Relaxed point defects in Rb2In2Te3Se (Fmm2)

Each is one defect in a periodic cell, named by the atoms that it adds and removes. Nearby atoms may have rearranged, and its site needn't be the most stable one. Unless it was free, the lattice is the bulk crystal's, which may come from another functional.

Se in place of one Rb atom (In12Rb11Se7Te18, charge +1), relaxed in r2SCAN+rVV10:
48
Lattice="-12.2207 0 0 0 0 12.4143 0 10.9345 6.2071" pbc="T T T"
Se -8.274 2.594 2.921
Rb -2.937 1.746 3.031
Te -6.086 3.402 4.057
In -0.005 1.791 6.084
Te -2.19 3.625 6.105
Te -4.068 7.053 6.07
In -6.067 9.024 6.098
Te -10.16 3.698 6.15
In -0.086 5.539 6.204
Te -8.327 7.33 6.171
In -12.219 9.132 6.182
In -6.33 5.393 6.281
In -6.122 1.678 6.433
Se -0.047 0.074 8.095
Se -0.085 7.356 8.123
Se -5.865 10.727 8.086
Se -6.191 3.62 8.202
Rb -2.977 1.772 9.171
Rb -9.242 1.869 9.214
Rb -3.065 5.427 9.234
Rb -9.431 5.693 9.218
Rb -3.055 9.006 9.152
Rb -8.961 9.573 9.205
Te -12.213 3.659 10.238
Te -12.19 10.906 10.162
Te -6.235 7.066 10.325
Te -2.114 0.058 12.341
Te -2.191 7.316 12.334
Te -4.027 10.797 12.343
Te -10.102 0.053 12.363
In -5.808 1.536 12.384
Te -3.918 3.594 12.367
In -0.046 5.485 12.394
Te -10.15 7.353 12.354
In -6.198 8.968 12.439
In -0.067 9.196 12.38
Te -8.278 10.893 12.426
In -12.203 1.921 12.466
In -5.99 5.471 12.614
Te -8.057 3.327 12.867
Se -0.004 3.745 14.36
Se -6.145 7.277 14.482
Rb -2.985 5.422 15.382
Rb -9.4 5.614 15.467
Rb -3.057 9.091 15.464
Rb -9.31 9.161 15.461
Te -6.133 10.853 16.347
Te -0.105 7.319 16.437

Se in place of one Rb atom (In12Rb11Se7Te18, charge +3), loosely relaxed in r2SCAN+rVV10:
48
Lattice="-12.2207 0 0 0 0 12.4143 0 10.9345 6.2071" pbc="T T T"
Te -10.046 0.064 0.054
Rb -3.067 1.833 2.865
Rb -9.379 5.217 3.002
Te -6.474 3.313 4.094
Te -11.787 0.317 4.173
Se -9.231 1.722 4.561
Te -4.059 7.115 6.001
Te -3.828 0.028 6.102
Te -2.274 3.623 6.107
In -0.389 5.674 6.051
Te -8.296 7.249 6.144
In -12.108 9.115 6.088
In -6.116 9.076 6.089
In -6.25 5.361 6.173
Te -8.111 0.069 6.335
Te -10.175 3.537 6.314
In -0.241 1.805 6.536
In -5.858 1.89 6.464
Se -12.187 7.271 8.024
Se -6.003 10.859 8.017
Se -6.097 3.722 8.252
Rb -3.007 9.072 8.991
Rb -3.025 5.474 9.195
Rb -8.939 9.278 9.187
Rb -3.09 1.822 9.34
Rb -9.173 5.558 9.308
Rb -9.143 1.829 9.425
Te -12.19 3.644 10.101
Te -6.061 7.219 10.08
In -12.214 5.503 12.249
Te -2.019 7.5 12.191
In -5.698 8.903 12.207
Te -2.04 -0.001 12.325
In -6.181 1.737 12.333
Te -4.08 3.642 12.31
In -6.229 5.462 12.34
In -12.164 1.907 12.381
Te -10.012 7.306 12.358
Te -8.296 3.59 12.456
In -12.03 9.205 12.512
Se -0.141 3.776 14.217
Se -6.128 7.357 14.227
Se -12.202 10.916 14.521
Rb -3.162 5.507 15.201
Rb -3.066 9.123 15.418
Rb -9.161 8.991 15.526
Te -0.038 7.283 16.289
Te -6.134 10.873 16.309

Se in place of one Rb atom (In12Rb11Se7Te18, charge -1), loosely relaxed in r2SCAN+rVV10:
48
Lattice="-12.2207 0 0 0 0 12.4143 0 10.9345 6.2071" pbc="T T T"
Se -5.941 0.015 1.878
Se -10.993 0.498 2.387
Rb -3.092 1.91 2.995
Rb -9.341 4.949 3.012
Te -6.148 3.577 4.009
Te -0.322 0.175 4.43
In -6.05 5.403 6.149
In -12.066 9.172 6.125
Te -3.978 0.022 6.19
In -6.123 1.864 6.225
Te -2.117 3.757 6.247
Te -8.148 7.27 6.15
Te -3.919 7.271 6.163
In -6.022 9.139 6.173
Te -10.073 3.701 6.264
In -12.178 5.602 6.269
In -12.201 1.959 6.548
Se -6.057 3.686 8.15
Se -12.118 7.449 8.135
Se -12.143 0.052 8.371
Rb -9.019 1.9 9.176
Rb -3.023 9.147 9.174
Rb -8.766 9.28 9.193
Rb -3.051 1.87 9.261
Rb -2.939 5.536 9.288
Rb -9.175 5.587 9.269
Te -6.023 7.259 10.248
Te -12.147 3.596 10.285
Te -9.907 0.015 12.032
Te -8.203 3.611 12.34
In -0.043 5.505 12.327
Te -2.029 0.033 12.353
In -6.086 1.767 12.351
Te -3.974 3.655 12.356
In -6.113 5.484 12.43
Te -10.065 7.311 12.367
Te -2.094 7.425 12.379
In -6.088 9.077 12.425
Te -8.225 10.928 12.385
In -12.117 1.883 12.663
In -12.116 9.174 12.663
Se -0.204 3.896 14.343
Se -6.059 7.286 14.358
Rb -3.101 5.52 15.43
Rb -9.012 8.913 15.419
Rb -2.98 9.128 15.471
Te -12.166 7.258 16.416
Te -6.062 10.888 16.379

Se in place of one Rb atom (In12Rb11Se7Te18, charge -3), loosely relaxed in r2SCAN+rVV10:
48
Lattice="-12.2207 0 0 0 0 12.4143 0 10.9345 6.2071" pbc="T T T"
Te -1.826 0.15 0.123
Se -10.036 1.799 2.495
Rb -9.473 5.002 3.003
Rb -3.03 1.871 3.086
Te -6.211 3.534 4.034
Te -8.184 7.224 6.143
In -12.102 9.079 6.083
Te -3.981 0.005 6.229
In -6.105 5.356 6.189
Te -3.961 7.239 6.226
In -6.087 9.113 6.224
In -12.163 1.748 6.257
In -6.132 1.842 6.261
Te -2.129 3.596 6.258
Te -10.119 3.68 6.319
In -0.04 5.5 6.292
Se -12.215 7.362 8.15
Se -5.949 10.923 8.123
Se -6.06 3.64 8.2
Se -0.009 0.027 8.256
Rb -9.047 9.558 9.085
Rb -9.124 1.803 9.246
Rb -2.94 9.153 9.226
Rb -2.972 5.456 9.287
Rb -9.281 5.609 9.307
Rb -2.939 1.798 9.356
Te -6.099 7.366 10.137
Te -12.111 10.921 10.297
Te -12.102 3.497 10.51
Te -8.205 3.679 12.305
In -6.119 5.507 12.273
In -6.152 1.768 12.411
Te -4.013 3.625 12.38
In -0.259 5.48 12.448
Te -10.298 7.266 12.358
Te -2.381 7.329 12.394
In -6.112 9.083 12.382
In -0.208 9.182 12.446
Te -8.236 10.923 12.407
In -11.733 1.918 13.009
Se -6.14 7.265 14.274
Se -0.548 4.03 14.517
Rb -9.102 8.79 15.28
Rb -3.349 5.531 15.483
Rb -2.963 9.155 15.557
Te -0.11 7.157 16.442
Te -6.07 10.864 16.429
Te -9.86 10.583 18.117

Se in place of one Rb atom (In12Rb11Se7Te18, charge +4, atomic moments summing to 0.6 μB), relaxed in r2SCAN+rVV10:
48
Lattice="-12.2207 0 0 0 0 12.4143 0 10.9345 6.2071" pbc="T T T"
Te -10.069 0.082 0.069
Rb -3.07 1.827 2.903
Te -6.466 3.316 4.077
Te -11.795 0.307 4.158
Se -9.224 1.712 4.545
In -0.51 5.728 6.043
Te -4.045 7.114 6.009
Te -3.825 0.025 6.107
Te -2.289 3.608 6.119
Te -8.279 7.243 6.143
In -12.1 9.101 6.084
In -6.108 9.054 6.112
Te -10.126 3.526 6.195
In -6.233 5.343 6.167
Te -8.114 0.048 6.304
In -5.874 1.879 6.445
In -0.208 1.821 6.511
Se -12.175 7.269 8.02
Se -6.006 10.839 8.039
Se -6.085 3.707 8.242
Rb -2.969 9.074 9.035
Rb -3.025 5.457 9.229
Rb -8.967 9.247 9.173
Rb -3.071 1.827 9.343
Rb -9.162 5.536 9.271
Rb -9.131 1.809 9.384
Te -12.202 3.636 10.144
Te -6.057 7.209 10.078
Te -2.03 7.492 12.206
In -5.719 8.927 12.193
Te -2.024 0.01 12.326
Te -4.094 3.636 12.313
In -6.222 5.51 12.348
In -0.007 5.515 12.27
Te -10.026 7.297 12.344
In -6.154 1.693 12.356
In -12.179 1.936 12.418
Te -8.239 3.578 12.455
In -12.044 9.211 12.505
Se -0.155 3.794 14.248
Se -6.167 7.39 14.227
Se -12.197 10.933 14.503
Rb -3.193 5.506 15.244
Rb -9.341 5.265 15.392
Rb -3.057 9.116 15.429
Rb -9.158 9.018 15.518
Te -0.043 7.303 16.275
Te -6.145 10.86 16.339

Se in place of one Rb atom (In12Rb11Se7Te18, charge -2, atomic moments summing to 0.6 μB), loosely relaxed in r2SCAN+rVV10:
48
Lattice="-12.2207 0 0 0 0 12.4143 0 10.9345 6.2071" pbc="T T T"
Te -1.869 0.135 0.097
Se -10.23 1.583 2.715
Rb -9.467 4.932 3.031
Rb -3.059 1.902 3.067
Te -6.2 3.559 4.013
Te -12.17 0.095 4.119
In -12.103 9.101 6.077
Te -3.986 0.005 6.191
In -6.145 1.838 6.222
In -6.099 5.362 6.175
Te -8.192 7.226 6.154
Te -3.966 7.243 6.208
In -6.09 9.111 6.22
In 0 1.83 6.336
Te -10.133 3.69 6.323
Te -2.152 3.668 6.254
In -0.028 5.542 6.293
Se -12.187 7.406 8.149
Se -5.992 10.913 8.132
Se -6.081 3.635 8.17
Se -12.211 0.036 8.259
Rb -9.07 9.399 9.106
Rb -9.08 1.814 9.197
Rb -2.993 9.162 9.201
Rb -2.993 1.819 9.335
Rb -2.98 5.477 9.304
Rb -9.262 5.568 9.29
Te -6.106 7.278 10.186
Te -12.114 3.494 10.445
Te -8.249 3.598 12.341
Te -10.209 7.274 12.349
In -6.144 1.744 12.409
Te -4.037 3.635 12.38
In -6.169 5.476 12.366
In -0.201 5.496 12.361
Te -2.262 7.413 12.352
In -6.105 9.063 12.381
Te -8.236 10.9 12.384
In -0.05 9.188 12.501
In -11.783 1.877 12.95
Se -6.109 7.27 14.311
Se -0.457 4.023 14.423
Rb -9.053 8.818 15.333
Rb -3.272 5.542 15.462
Rb -2.96 9.156 15.54
Te -0.064 7.187 16.427
Te -6.068 10.868 16.425
Te -9.895 10.702 18.141

Se in place of one In atom (In11Rb12Se7Te18, charge +1), relaxed in r2SCAN+rVV10:
48
Lattice="-12.2207 0 0 0 0 12.4143 0 10.9345 6.2071" pbc="T T T"
Se -6.107 0.063 1.966
Rb -9.149 1.826 3.062
Rb -3.072 1.824 3.055
Te -6.121 3.647 4.039
Te -8.233 0.018 6.174
Te -3.994 0.013 6.172
In -0.005 1.755 6.198
In -6.113 1.886 6.243
Te -10.104 3.625 6.187
Te -2.123 3.629 6.196
In -6.11 5.464 6.196
In -0.001 5.472 6.236
Te -3.971 7.345 6.178
Te -8.241 7.356 6.179
In -0.007 8.973 6.211
In -6.101 9.186 6.258
Se 0.001 0.006 8.17
Se -6.117 3.708 8.164
Se -0.001 7.264 8.187
Rb -9.089 1.817 9.228
Rb -3.128 1.818 9.229
Rb -9.134 5.459 9.244
Rb -3.086 5.453 9.242
Rb -9.147 9.115 9.289
Rb -3.078 9.115 9.295
Te -6.115 7.265 10.238
Te -12.218 10.902 10.219
Te -0.001 3.487 10.292
In -6.112 1.806 12.399
Te -3.979 3.649 12.374
Te -8.239 3.657 12.377
In -0.004 5.442 12.408
In -6.107 5.517 12.448
Te -10.107 7.264 12.351
Te -2.118 7.266 12.361
In -6.115 9.083 12.399
In 0 9.154 12.432
Se -0.015 1.841 12.476
Se -12.215 3.674 14.379
Se -6.111 7.332 14.37
Rb -9.167 9.11 15.416
Rb -3.057 9.102 15.408
Rb -9.099 5.479 15.477
Rb -3.12 5.484 15.476
Te -0.007 7.221 16.426
Te -6.114 10.908 16.451
Te -10.146 10.922 18.58
Te -2.098 10.903 18.574

Te in place of one Rb atom (In12Rb11Se6Te19, charge +1), relaxed in r2SCAN+rVV10:
48
Lattice="-12.2207 0 0 0 0 12.4143 0 10.9345 6.2071" pbc="T T T"
Te -8.527 2.4 2.936
Rb -2.968 1.753 3.042
Te -12.156 0.002 3.951
Te -6.159 3.41 4.054
In -12.21 1.798 6.105
Te -2.168 3.625 6.12
Te -4.066 7.039 6.063
In -6.056 9.022 6.081
Te -10.144 3.704 6.207
In -0.073 5.543 6.212
Te -8.326 7.341 6.177
In -12.211 9.127 6.201
In -6.34 5.391 6.285
In -6.091 1.706 6.427
Se -0.032 0.067 8.1
Se -0.064 7.35 8.14
Se -5.87 10.724 8.065
Se -6.174 3.63 8.215
Rb -3.04 9.01 9.146
Rb -2.974 1.77 9.178
Rb -9.213 1.871 9.243
Rb -3.058 5.426 9.236
Rb -9.401 5.661 9.232
Rb -8.957 9.464 9.22
Te -12.219 3.653 10.243
Te -6.217 7.08 10.32
Te -2.109 0.05 12.345
Te -2.173 7.33 12.333
Te -4.006 10.809 12.349
Te -10.094 0.054 12.394
In -5.851 1.55 12.368
Te -3.94 3.595 12.363
In -0.034 5.489 12.39
Te -10.135 7.359 12.354
In -6.192 8.995 12.42
In -0.046 9.206 12.369
Te -8.272 10.932 12.415
In -12.206 1.92 12.473
In -6.018 5.472 12.611
Te -8.103 3.338 12.736
Se -12.216 3.752 14.361
Se -6.151 7.303 14.462
Rb -2.989 5.417 15.375
Rb -9.353 5.67 15.477
Rb -3.045 9.093 15.456
Rb -9.314 9.202 15.454
Te -6.113 10.845 16.328
Te -0.084 7.327 16.445

Te in place of one Rb atom (In12Rb11Se6Te19, charge +3), relaxed in r2SCAN+rVV10:
48
Lattice="-12.2207 0 0 0 0 12.4143 0 10.9345 6.2071" pbc="T T T"
Te -10.049 0.079 0.084
Rb -3.031 1.825 2.913
Te -11.875 0.25 4.13
Te -6.413 3.336 4.101
Te -9.132 1.759 4.315
In -0.4 5.698 6.032
Te -4.059 7.116 6.004
Te -3.796 0.002 6.098
Te -2.278 3.635 6.103
Te -8.3 7.22 6.128
In -12.124 9.141 6.103
In -6.136 9.068 6.122
Te -10.176 3.579 6.224
In -6.237 5.361 6.222
Te -8.06 0.024 6.3
In -0.224 1.803 6.449
In -5.825 1.862 6.467
Se -12.194 7.278 8.022
Se -6.062 10.843 8.074
Se -12.193 0.019 8.286
Se -6.1 3.694 8.265
Rb -3.018 9.065 9.006
Rb -9.014 9.151 9.152
Rb -3.068 1.818 9.348
Rb -9.192 5.493 9.307
Rb -3.004 5.458 9.25
Rb -9.154 1.82 9.37
Te -12.215 3.638 10.145
Te -6.066 7.174 10.082
Te -2.047 7.49 12.21
In -5.718 8.904 12.19
Te -2.053 0.019 12.341
Te -4.08 3.625 12.335
In -0.001 5.509 12.281
Te -10.035 7.324 12.346
In -6.179 1.724 12.382
In -12.173 1.928 12.427
In -6.223 5.45 12.361
Te -8.299 3.571 12.478
In -12.072 9.212 12.502
Se -6.136 7.37 14.226
Se -0.099 3.801 14.274
Rb -3.131 5.523 15.209
Rb -9.333 5.357 15.367
Rb -9.166 9.043 15.526
Rb -3.082 9.133 15.451
Te -0.031 7.332 16.284
Te -6.123 10.879 16.357

Te in place of one Rb atom (In12Rb11Se6Te19, charge -1), loosely relaxed in r2SCAN+rVV10:
48
Lattice="-12.2207 0 0 0 0 12.4143 0 10.9345 6.2071" pbc="T T T"
Rb -3.043 1.867 3.002
Rb -9.338 5.123 3.082
Te -9.581 1.576 3.389
Te -11.986 0.341 3.984
Te -6.229 3.45 3.951
In -6.127 5.311 6.083
Te -3.991 7.193 6.136
In -12.213 9.141 6.095
In -6.153 1.746 6.187
Te -2.224 3.74 6.189
Te -8.207 7.223 6.168
In -6.074 9.085 6.19
In -0.019 1.99 6.333
Te -10.164 3.838 6.348
In -0.09 5.614 6.352
Se -12.182 0.081 8.148
Se -6.108 3.605 8.09
Se -6.007 10.861 8.119
Se -0.03 7.498 8.182
Rb -9.131 1.811 9.219
Rb -3.098 1.85 9.24
Rb -8.997 9.183 9.188
Rb -3.042 9.157 9.16
Rb -9.125 5.534 9.301
Rb -3.051 5.485 9.261
Te -12.201 3.644 10.184
Te -6.034 7.254 10.259
Te -4.011 3.575 12.345
In -0.053 5.503 12.305
Te -2.028 7.509 12.271
Te -2.092 0.085 12.351
In -6.158 1.709 12.414
In -12.143 1.93 12.448
Te -8.253 3.593 12.384
In -6.133 5.427 12.408
Te -10.051 7.266 12.391
In -12.009 9.279 12.384
Te -3.913 10.921 12.351
In -5.986 8.971 12.508
Te -8.143 10.714 12.511
Se -0.169 3.805 14.276
Se -6.051 7.156 14.406
Rb -3.116 5.469 15.383
Rb -9.144 8.959 15.51
Rb -3.009 9.125 15.461
Te -0.048 7.216 16.444
Te -6.11 10.862 16.415
Te -10.093 10.933 18.465

Te in place of one Rb atom (In12Rb11Se6Te19, charge -3), relaxed in r2SCAN+rVV10:
48
Lattice="-12.2207 0 0 0 0 12.4143 0 10.9345 6.2071" pbc="T T T"
Se -6.057 0.018 1.905
Rb -3.066 1.839 3.061
Te -9.296 1.889 3.223
Te -6.07 3.637 4.04
Te -12.185 7.169 4.21
Te -9.892 3.247 5.63
In -0.078 1.792 6.025
In -6.177 1.838 6.208
Te -2.177 3.659 6.159
In -5.981 5.416 6.184
Te -8.152 7.269 6.166
Te -3.862 7.307 6.186
In -6.023 9.13 6.219
In -12.196 9.064 6.261
In -11.92 5.386 6.679
Se -0.025 0.065 8.122
Se -6.114 3.661 8.167
Se -0.046 7.684 8.446
Rb -9.197 1.842 9.096
Rb -3.063 1.83 9.205
Rb -2.993 5.506 9.238
Rb -9.236 5.611 9.208
Rb -3.157 9.16 9.228
Rb -9.115 9.362 9.261
Te -12.21 3.613 10.198
Te -6.106 7.288 10.231
Te -0.16 10.802 10.176
Te -8.22 3.653 12.197
Te -10.073 0.032 12.298
In -0.125 5.468 12.349
Te -2.075 0.071 12.373
In -6.159 1.75 12.361
Te -3.992 3.594 12.354
In -6.095 5.465 12.371
Te -10.209 7.319 12.361
Te -2.263 7.305 12.4
In -0.136 9.185 12.415
Te -3.991 10.926 12.405
In -12.141 1.912 12.491
In -6.044 9.002 12.524
Te -8.174 10.769 12.519
Se -0.113 3.778 14.322
Se -6.073 7.157 14.406
Rb -9.225 5.334 15.297
Rb -3.028 5.456 15.503
Rb -9.248 9.015 15.489
Rb -2.902 9.131 15.509
Te -6.096 10.867 16.389

Te in place of one Rb atom (In12Rb11Se6Te19, charge +2, atomic moments summing to 0.6 μB), relaxed in r2SCAN+rVV10:
48
Lattice="-12.2207 0 0 0 0 12.4143 0 10.9345 6.2071" pbc="T T T"
Te -10.093 0.084 0.068
Rb -3.006 1.842 2.949
Rb -9.378 5.225 3.028
Te -6.316 3.313 4.021
Te -11.773 0.255 4.115
Te -8.999 1.492 4.069
Te -4.068 7.133 6.003
Te -2.214 3.666 6.116
In -6.232 5.338 6.141
Te -8.307 7.199 6.092
In -6.149 9.048 6.065
In -12.19 9.143 6.128
In -0.149 5.617 6.187
Te -8.082 0.086 6.312
In -5.804 1.897 6.411
In -0.085 1.884 6.417
Te -10.188 3.739 6.366
Se -6.059 10.822 8.016
Se -0.023 7.382 8.109
Se -6.092 3.716 8.223
Se -12.197 0.046 8.253
Rb -3.068 9.081 9.011
Rb -9.051 9.056 9.086
Rb -3.02 5.484 9.227
Rb -3.061 1.82 9.29
Rb -9.212 5.504 9.344
Rb -9.186 1.843 9.37
Te -6.091 7.186 10.119
Te -0.025 3.66 10.189
Te -2.044 7.517 12.219
In -5.856 8.956 12.229
Te -2.105 0.053 12.332
In -6.178 1.716 12.341
Te -4.073 3.609 12.318
In -0.024 5.527 12.318
Te -3.826 10.904 12.305
In -12.21 1.938 12.445
In -6.208 5.451 12.384
Te -10.03 7.307 12.394
Te -8.294 3.569 12.478
In -12.052 9.229 12.497
Se -6.141 7.353 14.25
Se -0.139 3.804 14.295
Rb -3.139 5.506 15.245
Rb -9.223 9.036 15.528
Rb -3.051 9.133 15.453
Te -6.156 10.877 16.304
Te -0.065 7.294 16.382

Te in place of one Rb atom (In12Rb11Se6Te19, charge -2, atomic moments summing to 0.6 μB), relaxed in r2SCAN+rVV10:
48
Lattice="-12.2207 0 0 0 0 12.4143 0 10.9345 6.2071" pbc="T T T"
Rb -3.122 1.812 3.047
Te -8.967 1.889 3.335
Te -6.508 3.198 3.897
Te -12.204 0.055 3.971
In -6.019 5.294 5.999
In -12.219 1.89 6.115
Te -8.155 7.253 6.144
Te -2.187 3.695 6.174
Te -10.162 3.786 6.214
Te -3.829 7.292 6.152
In -5.997 9.05 6.157
In -12.185 9.161 6.161
In -6.171 1.727 6.317
In -0.052 5.599 6.41
Se -12.218 0.108 8.101
Se -6.12 3.616 8.149
Se -5.963 10.829 8.071
Se -12.217 7.522 8.235
Rb -9.169 1.829 9.18
Rb -3.07 1.841 9.21
Rb -9.155 5.569 9.244
Rb -3.032 9.141 9.2
Rb -8.999 9.361 9.216
Rb -3.099 5.468 9.264
Te 0.001 3.675 10.195
Te -6.07 7.283 10.279
Te -10.067 0.062 12.331
Te -8.236 3.626 12.253
Te -10.139 7.33 12.345
Te -2.084 0.093 12.368
In -6.173 1.705 12.403
Te -4.007 3.57 12.375
In -6.121 5.431 12.393
In -0.066 5.494 12.353
Te -2.148 7.381 12.372
In -12.219 9.247 12.376
Te -3.95 10.878 12.404
In -12.157 1.942 12.457
Te -8.189 10.708 12.526
In -6.031 8.962 12.571
Se -0.13 3.782 14.326
Se -6.069 7.109 14.442
Rb -9.316 5.301 15.381
Rb -3.113 5.452 15.429
Rb -2.965 9.135 15.49
Rb -9.17 8.995 15.553
Te -6.109 10.867 16.399
Te -0.03 7.257 16.497

Te in place of one In atom (In11Rb12Se6Te19, charge +1), relaxed in r2SCAN+rVV10:
48
Lattice="-12.2207 0 0 0 0 12.4143 0 10.9345 6.2071" pbc="T T T"
Se -6.111 0.06 1.965
Rb -9.134 1.813 3.045
Rb -3.09 1.812 3.046
Te -6.112 3.643 4.039
Te -2.205 10.767 6.138
Te -8.23 0.021 6.178
Te -4 0.018 6.176
In -0.005 1.765 6.187
In -6.114 1.89 6.247
Te -10.095 3.619 6.187
Te -2.13 3.623 6.186
In -6.111 5.458 6.2
In 0 5.458 6.221
Te -3.976 7.333 6.176
Te -8.239 7.352 6.181
In -0.012 8.945 6.202
Te -10.055 10.801 6.155
In -6.099 9.182 6.256
Se -0.001 0.015 8.155
Se -6.115 3.703 8.172
Se 0 7.233 8.182
Rb -9.112 1.82 9.247
Rb -3.106 1.808 9.249
Rb -9.127 5.459 9.229
Rb -3.097 5.456 9.236
Rb -9.147 9.108 9.289
Rb -3.079 9.103 9.301
Te -6.107 7.266 10.243
Te -0.001 10.925 10.194
Te -12.214 3.571 10.27
Te -10.089 7.299 12.349
Te -2.132 7.297 12.345
In -6.11 1.8 12.399
Te -3.975 3.646 12.373
Te -8.238 3.653 12.376
In -6.105 5.516 12.449
In 0.001 5.505 12.424
In -6.116 9.086 12.402
In 0 9.172 12.414
Te -0.027 1.835 12.556
Se -6.109 7.33 14.369
Se -12.207 3.858 14.488
Rb -9.17 9.091 15.403
Rb -3.061 9.089 15.398
Rb -9.092 5.498 15.471
Rb -3.13 5.486 15.475
Te 0 7.205 16.409
Te -6.107 10.91 16.45

Rb in place of one Se atom (In12Rb13Se5Te18, charge +1), relaxed in r2SCAN+rVV10:
48
Lattice="-12.2207 0 0 0 0 12.4143 0 10.9345 6.2071" pbc="T T T"
Se -6.113 0.019 2.038
Rb -9.144 1.777 3.003
Rb -3.085 1.785 3.011
Te -6.109 3.608 4.001
In -12.213 1.473 5.907
In -6.116 5.429 6.145
Te -8.235 0 6.234
In -6.11 1.879 6.219
Te -10.141 3.457 6.155
Te -2.065 3.459 6.166
In -12.213 5.381 6.206
Te -8.239 7.269 6.194
Te -3.986 7.264 6.197
In -0.005 9.02 6.291
In -6.11 9.126 6.333
Se -6.113 3.716 8.138
Se -12.219 7.203 8.15
Rb -9.111 9.128 9.213
Rb -3.113 9.127 9.221
Rb -0.017 0.099 9.323
Rb -8.848 1.989 9.273
Rb -3.385 1.995 9.282
Rb -9.243 5.505 9.259
Rb -2.98 5.508 9.25
Te -12.218 10.877 9.691
Te -6.112 7.246 10.214
Te -0.006 3.631 10.308
In -0.001 9.443 12.212
Te -10.12 0.005 12.268
Te -2.111 0.004 12.268
Te -8.236 3.66 12.411
Te -3.987 3.654 12.414
In -6.108 5.502 12.412
In -0.006 5.551 12.437
Te -10.134 7.44 12.366
Te -2.094 7.445 12.371
In -6.114 9.05 12.385
Te -3.988 10.929 12.447
In -6.115 1.795 12.509
In -0.005 1.923 12.586
Se 0.001 3.786 14.418
Se -6.111 7.279 14.354
Rb -9.199 5.416 15.462
Rb -3.019 5.41 15.474
Rb -8.894 8.947 15.473
Rb -3.333 8.944 15.475
Te -0.003 7.277 16.454
Te -6.113 10.9 16.556

Rb in place of one Se atom (In12Rb13Se5Te18, charge +3), relaxed in r2SCAN+rVV10:
48
Lattice="-12.2207 0 0 0 0 12.4143 0 10.9345 6.2071" pbc="T T T"
Se -6.108 0.006 2.028
Se -12.214 3.546 2.119
Rb -8.942 1.729 3.03
Rb -3.283 1.731 3.028
Rb -9.099 5.435 3.135
Rb -3.118 5.44 3.138
Te -6.111 3.601 4.12
Te 0 7.211 4.199
In -0.006 2.607 4.713
Te -10.113 3.595 6.223
Te -2.112 3.614 6.218
Te -8.265 0 6.296
In -6.114 1.865 6.327
In -6.113 5.431 6.253
Te -8.242 7.265 6.265
Te -3.977 7.257 6.27
In -6.106 9.109 6.325
In -0.005 9.123 6.253
In -12.214 5.516 6.447
Rb -0.011 0.338 7.581
Se -6.112 3.697 8.234
Se -0.003 7.449 8.367
Rb -8.942 9.162 9.236
Rb -9.119 5.461 9.322
Rb -3.101 5.468 9.332
Rb -3.283 9.163 9.251
Rb -8.886 1.948 9.386
Rb -3.343 1.952 9.388
Te -0.006 10.931 9.858
Te -6.114 7.259 10.338
Te -0.008 3.616 10.392
In -12.211 8.417 11.037
Te -10.083 7.269 12.399
Te -2.133 7.296 12.401
In -6.114 1.791 12.498
In 0 1.765 12.497
Te -8.24 3.654 12.485
Te -3.983 3.651 12.484
In -6.111 5.491 12.519
In -6.116 9.061 12.501
Te -3.965 10.932 12.507
In -0.01 5.413 12.565
Se -6.113 7.289 14.451
Rb -8.966 8.962 15.553
Rb -3.261 8.967 15.56
Te -6.114 10.886 16.562
Te -10.078 10.912 18.512
Te -2.147 10.917 18.512

Rb in place of one Se atom (In12Rb13Se5Te18, charge -1), relaxed in r2SCAN+rVV10:
48
Lattice="-12.2207 0 0 0 0 12.4143 0 10.9345 6.2071" pbc="T T T"
Se -6.109 0.026 2.059
Rb -9.24 1.822 3.062
Rb -2.985 1.819 3.07
Te -6.116 3.591 3.971
Te -10.016 3.757 6.078
Te -2.23 3.795 6.08
In -6.126 5.44 6.113
In -6.11 1.87 6.196
In 0 5.441 6.202
Te -8.235 7.308 6.153
Te -3.995 7.285 6.157
In -0.006 9.035 6.342
In -6.104 9.154 6.325
In -0.027 1.659 6.355
Se -6.116 3.703 8.114
Se -12.212 7.235 8.188
Rb -8.931 1.992 9.186
Rb -3.303 1.997 9.179
Rb -9.23 5.486 9.193
Rb -2.989 5.495 9.215
Rb -9.219 9.11 9.269
Rb -2.993 9.102 9.265
Te 0 10.914 10.034
Te -0.002 3.529 10.228
Te -6.111 7.267 10.174
Te -2.134 0.004 12.332
Te -10.001 7.14 12.281
Te -2.194 7.175 12.291
Te -8.23 3.638 12.363
Te -3.991 3.618 12.371
In -6.102 5.488 12.362
In 0 5.48 12.364
In -6.117 9.054 12.356
Te -8.245 10.933 12.393
Te -3.983 10.922 12.405
In -6.118 1.77 12.502
In -0.001 1.902 12.574
In -12.19 9.292 12.558
Se -6.11 7.276 14.318
Se -0.002 3.746 14.393
Rb -9.218 5.425 15.414
Rb -3.008 5.44 15.399
Rb -8.944 8.927 15.376
Rb -3.293 8.935 15.394
Rb -0.013 10.933 15.653
Te -0.002 7.358 16.446
Te -6.103 10.911 16.502
Te -10.096 10.932 18.537

Rb in place of one Se atom (In12Rb13Se5Te18, charge -3), relaxed in r2SCAN+rVV10:
48
Lattice="-12.2207 0 0 0 0 12.4143 0 10.9345 6.2071" pbc="T T T"
Se -6.105 0.034 2.026
Rb -9.302 1.836 2.976
Rb -2.914 1.832 2.982
Te -6.112 3.543 3.949
Te -2.215 3.729 6.065
Te -9.972 3.766 6.062
In -6.145 5.415 6.141
In 0 5.437 6.144
Te -8.244 7.318 6.135
Te -3.991 7.264 6.141
Te -8.244 0.021 6.157
In -6.087 1.865 6.2
In -6.091 9.14 6.301
In -0.012 9.068 6.283
In -12.182 1.67 6.436
Se -0.01 7.21 8.143
Se -6.112 3.636 8.159
Rb -8.982 1.985 9.207
Rb -3.236 1.97 9.191
Rb -9.296 5.504 9.177
Rb -2.941 5.484 9.175
Rb -9.258 9.095 9.238
Rb -2.961 9.085 9.206
Rb -12.209 0.107 9.607
Te -6.112 7.268 10.12
Te -12.218 10.909 10.12
Te -0.004 3.582 10.274
Te -3.993 3.625 12.344
Te -8.242 3.659 12.344
In -6.1 5.501 12.333
Te -10.042 7.208 12.26
Te -2.225 7.19 12.259
In -6.121 9.062 12.313
In -0.015 5.457 12.414
Te -3.964 10.909 12.369
In -6.131 1.78 12.471
In -0.04 9.286 12.691
In -12.183 1.82 12.927
Se -6.117 7.296 14.298
Se -0.013 4.121 14.641
Rb -8.975 8.938 15.335
Rb -9.167 5.475 15.399
Rb -3.079 5.462 15.403
Rb -3.255 8.936 15.372
Te -0.019 7.33 16.404
Te -6.11 10.913 16.474
Te -9.869 10.682 18.455
Te -2.323 10.772 18.468
